Relaxed structures from a DFT study of these cases:
- a (100) superlattice of rutile TiO2 and SnO2; 3 and 3 cation planes in turn, stress-free
- rutile SnO2; stress-free

They can include metastable forms, forms that only their symmetry keeps from distorting, and reference structures, such as a clean host or a free molecule. Many lattices were held, and may come from another functional. Learned potentials proposed many of the starting structures, and made any amorphous part.

A crystal, started in the rutile structure (24 O, 6 Sn and 6 Ti atoms), loosely relaxed in PBEsol with the lattice free:
36
Lattice="-0.007 4.6772 -0.0026 0.0019 -0.0034 6.1837 14.0899 -0.0211 0.0045" pbc="T T T"
Ti 4.571 0.006 0.145
O 13.325 0.849 1.514
O 3.693 0.924 1.51
O 8.442 0.921 1.516
Sn 6.919 2.328 1.516
Sn 11.859 2.328 1.511
O 10.336 3.736 1.512
O 0.992 3.763 1.514
O 5.454 3.809 1.516
Ti 2.344 2.342 1.7
Ti 0.123 -0.002 2.899
Sn 9.393 -0.011 3.061
O 1.458 1.436 3.058
O 5.972 1.372 3.061
O 10.906 1.403 3.059
O 3.231 3.249 3.057
O 7.873 3.252 3.061
O 12.807 3.284 3.058
Ti 4.572 0.004 3.236
O 13.326 0.847 4.606
O 3.694 0.922 4.602
O 8.443 0.919 4.607
Sn 6.92 2.327 4.608
Sn 11.86 2.327 4.603
O 10.337 3.734 4.604
O 0.993 3.761 4.606
O 5.455 3.807 4.607
Ti 2.345 2.341 4.792
Ti 0.124 -0.004 5.991
O 1.459 1.434 6.15
O 3.232 3.247 6.149
Sn 9.394 -0.013 6.153
O 5.973 1.37 6.153
O 10.907 1.401 6.151
O 7.874 3.25 6.153
O 12.808 3.283 6.15

A crystal, started in the rutile structure (SnTiO4), relaxed in PBEsol with the lattice free:
{"group": "P2", "cell": {"a": 4.677, "b": 3.095, "c": 14.089, "beta": 90.18}, "sites": [["O", "2e", 0.1951, 0.9839, 0.5631], ["O", "2e", 0.197, 0.9852, 0.8925], ["O", "2e", 0.2055, 0.9851, 0.2426], ["O", "2e", 0.3014, 0.485, 0.0673], ["O", "2e", 0.3021, 0.4829, 0.4044], ["O", "2e", 0.3152, 0.4858, 0.721], ["Sn", "1c", 0.5, 0.985, 0], ["Sn", "2e", 0.0009, 0.4856, 0.1752], ["Ti", "1b", 0, 0.5494, 0.5], ["Ti", "2e", 0.4982, 0.0427, 0.3421]]}

A crystal, started in the rutile structure (SnTiO4), relaxed in r2SCAN+rVV10 with the lattice free:
{"group": "P2", "cell": {"a": 4.663, "b": 3.089, "c": 14.034, "beta": 90.15}, "sites": [["O", "2e", 0.194, 0.9865, 0.5632], ["O", "2e", 0.1977, 0.9866, 0.893], ["O", "2e", 0.2051, 0.9866, 0.2419], ["O", "2e", 0.3008, 0.4864, 0.0673], ["O", "2e", 0.3034, 0.486, 0.4039], ["O", "2e", 0.3143, 0.4873, 0.7216], ["Sn", "1c", 0.5, 0.9864, 0], ["Sn", "2e", 0.0006, 0.4869, 0.1747], ["Ti", "1b", 0, 0.5396, 0.5], ["Ti", "2e", 0.4988, 0.034, 0.3416]]}

A crystal, started in the rutile structure (SnTiO4), relaxed in LDA with the lattice free:
{"group": "P2", "cell": {"a": 4.633, "b": 3.067, "c": 13.962, "beta": 90.12}, "sites": [["O", "2e", 0.1938, 0.9871, 0.5629], ["O", "2e", 0.1981, 0.9868, 0.8924], ["O", "2e", 0.2057, 0.9863, 0.243], ["O", "2e", 0.3004, 0.4866, 0.0676], ["O", "2e", 0.3035, 0.4861, 0.4045], ["O", "2e", 0.3153, 0.4883, 0.7205], ["Sn", "1c", 0.5, 0.9866, 0], ["Sn", "2e", 0.0003, 0.487, 0.1756], ["Ti", "1b", 0, 0.5392, 0.5], ["Ti", "2e", 0.4989, 0.0323, 0.3424]]}
